Relaxed structures: P-4m2 CdZnTe2(100) [zincblende (110)] on Cmce P(010)

1 cell of CdZnTe2(100) on 2 of P(010), with [010] along [001]; the film is strained by +3.0% and +1.2% in the plane and −1.7% along its normal. The learned potential PET-MAD placed the film on the substrate, for up to three pairs of terminations. DFT then relaxed up to 6 Å on each side of the interface, with the rest of the substrate held and the rest of the film rigid, and the same atoms of each slab alone.

The interface (5 Cd, 40 P, 10 Te and 5 Zn atoms), relaxed in r2SCAN+rVV10:
60
Lattice="0 4.4837 0 -6.5743 0 0 0 0 60.48" pbc="T T F"
P -3.295 0.436 7.007
P -0.008 0.436 7.007
P -4.939 1.893 7.014
P -1.651 1.893 7.014
P -4.938 2.674 9.104
P -1.651 2.674 9.104
P -3.296 4.137 9.099
P -0.009 4.137 9.099
P -4.931 0.387 12.319
P -1.644 0.387 12.319
P -3.287 1.855 12.319
P 0 1.855 12.319
P -3.287 2.629 14.43
P 0 2.629 14.43
P -4.931 4.097 14.43
P -1.644 4.097 14.43
P -3.287 0.387 17.649
P 0 0.387 17.649
P -4.931 1.855 17.649
P -1.644 1.855 17.649
P -4.931 2.629 19.76
P -1.644 2.629 19.76
P -3.287 4.097 19.76
P 0 4.097 19.76
P -4.931 0.387 22.978
P -1.644 0.387 22.978
P -3.287 1.855 22.978
P 0 1.855 22.978
P -3.287 2.629 25.089
P 0 2.629 25.089
P -4.931 4.097 25.089
P -1.644 4.097 25.089
P -6.571 0.475 28.252
P -3.284 0.465 28.296
P -4.923 1.942 28.319
P -1.646 1.95 28.29
P -4.937 2.729 30.436
P -1.633 2.71 30.415
P -6.573 4.203 30.369
P -3.28 4.188 30.42
Te -1.128 4.163 33.675
Cd -6.185 1.92 34.172
Te -3.995 1.882 35.87
Zn -2.502 4.119 35.894
Cd -5.813 1.868 38.062
Te -0.986 4.11 38.086
Te -4.015 1.862 40.244
Zn -2.533 4.105 40.245
Cd -5.827 1.861 42.424
Te -1 4.104 42.422
Te -4.015 1.862 44.6
Zn -2.533 4.105 44.602
Cd -5.827 1.861 46.781
Te -1 4.104 46.779
Te -4.015 1.862 48.957
Zn -2.533 4.105 48.958
Te -0.937 4.115 51.084
Cd -5.756 1.874 51.23
Zn -2.957 4.12 52.733
Te -4.079 1.878 53.502

The slab of Cmce P(010) alone (40 P atoms), relaxed in r2SCAN+rVV10:
40
Lattice="0 4.4837 0 -6.5743 0 0 0 0 38.4" pbc="T T F"
P -3.295 0.436 7.506
P -0.008 0.436 7.506
P -4.939 1.893 7.513
P -1.651 1.893 7.513
P -4.938 2.674 9.603
P -1.651 2.674 9.603
P -3.296 4.137 9.598
P -0.009 4.137 9.598
P -4.931 0.387 12.818
P -1.644 0.387 12.818
P -3.287 1.855 12.818
P 0 1.855 12.818
P -3.287 2.629 14.929
P 0 2.629 14.929
P -4.931 4.097 14.929
P -1.644 4.097 14.929
P -3.287 0.387 18.148
P 0 0.387 18.148
P -4.931 1.855 18.148
P -1.644 1.855 18.148
P -4.931 2.629 20.259
P -1.644 2.629 20.259
P -3.287 4.097 20.259
P 0 4.097 20.259
P -4.931 0.387 23.478
P -1.644 0.387 23.478
P -3.287 1.855 23.478
P 0 1.855 23.478
P -3.287 2.629 25.589
P 0 2.629 25.589
P -4.931 4.097 25.589
P -1.644 4.097 25.589
P -6.568 0.335 28.808
P -3.281 0.335 28.807
P -4.925 1.809 28.806
P -1.638 1.809 28.806
P -4.925 2.579 30.925
P -1.638 2.58 30.925
P -6.568 4.047 30.926
P -3.281 4.047 30.926

The strained slab of P-4m2 CdZnTe2(100) [zincblende (110)] alone (5 Cd, 10 Te and 5 Zn atoms), relaxed in r2SCAN+rVV10:
20
Lattice="0 4.4837 0 -6.5743 0 0 0 0 33.6" pbc="T T F"
Te -1.174 4.109 6.856
Cd -6.308 1.868 7.573
Te -4.024 1.866 9.148
Zn -2.537 4.107 9.087
Cd -5.838 1.86 11.345
Te -1.013 4.101 11.302
Te -4.012 1.85 13.486
Zn -2.53 4.092 13.487
Cd -5.823 1.848 15.666
Te -0.996 4.091 15.664
Te -4.012 1.85 17.843
Zn -2.53 4.092 17.844
Cd -5.823 1.848 20.023
Te -0.996 4.091 20.021
Te -4.012 1.85 22.2
Zn -2.53 4.092 22.201
Te -0.934 4.103 24.327
Cd -5.753 1.862 24.472
Zn -2.954 4.107 25.975
Te -4.076 1.866 26.744

The interface (5 Cd, 40 P, 10 Te and 5 Zn atoms), relaxed in r2SCAN+rVV10:
60
Lattice="0 4.4837 0 -6.5743 0 0 0 0 60.48" pbc="T T F"
P -3.295 0.436 6.947
P -0.008 0.436 6.947
P -4.939 1.893 6.954
P -1.651 1.893 6.954
P -4.938 2.674 9.044
P -1.651 2.674 9.044
P -3.296 4.137 9.039
P -0.009 4.137 9.039
P -4.931 0.387 12.259
P -1.644 0.387 12.259
P -3.287 1.855 12.259
P 0 1.855 12.259
P -3.287 2.629 14.37
P 0 2.629 14.37
P -4.931 4.097 14.37
P -1.644 4.097 14.37
P -3.287 0.387 17.589
P 0 0.387 17.589
P -4.931 1.855 17.589
P -1.644 1.855 17.589
P -4.931 2.629 19.7
P -1.644 2.629 19.7
P -3.287 4.097 19.7
P 0 4.097 19.7
P -4.931 0.387 22.919
P -1.644 0.387 22.919
P -3.287 1.855 22.919
P 0 1.855 22.919
P -3.287 2.629 25.03
P 0 2.629 25.03
P -4.931 4.097 25.03
P -1.644 4.097 25.03
P -6.571 0.487 28.228
P -3.287 0.492 28.219
P -4.931 1.968 28.243
P -1.639 1.961 28.257
P -3.284 4.211 30.337
P -4.928 2.733 30.366
P -1.643 2.743 30.375
P -6.573 4.211 30.351
Te -4.752 4.271 33.695
Zn -3.612 2.028 34.41
Cd -6.454 4.244 35.932
Te -1.616 2.003 36.083
Zn -3.205 1.991 38.236
Te -4.692 4.233 38.186
Te -1.65 1.988 40.385
Cd -6.477 4.229 40.387
Zn -3.183 1.989 42.565
Te -4.665 4.231 42.564
Te -1.65 1.988 44.742
Cd -6.477 4.229 44.744
Zn -3.183 1.989 46.922
Te -4.665 4.231 46.921
Te -1.65 1.988 49.099
Cd -6.477 4.229 49.101
Zn -3.158 1.995 51.319
Te -4.651 4.238 51.278
Cd -0.362 4.239 52.85
Te -1.804 1.997 53.559

The strained slab of P-4m2 CdZnTe2(100) [zincblende (110)] alone (5 Cd, 10 Te and 5 Zn atoms), relaxed in r2SCAN+rVV10:
20
Lattice="0 4.4837 0 -6.5743 0 0 0 0 33.6" pbc="T T F"
Te -4.766 4.244 6.852
Zn -3.647 2.001 7.633
Cd -6.463 4.239 9.106
Te -1.633 1.996 9.29
Zn -3.217 1.985 11.439
Te -4.7 4.228 11.37
Te -1.652 1.977 13.574
Cd -6.479 4.218 13.576
Zn -3.185 1.978 15.754
Te -4.667 4.22 15.753
Te -1.652 1.977 17.931
Cd -6.479 4.218 17.933
Zn -3.185 1.978 20.111
Te -4.667 4.22 20.11
Te -1.652 1.977 22.288
Cd -6.479 4.218 22.29
Zn -3.161 1.985 24.508
Te -4.653 4.228 24.467
Cd -0.364 4.229 26.039
Te -1.806 1.986 26.748
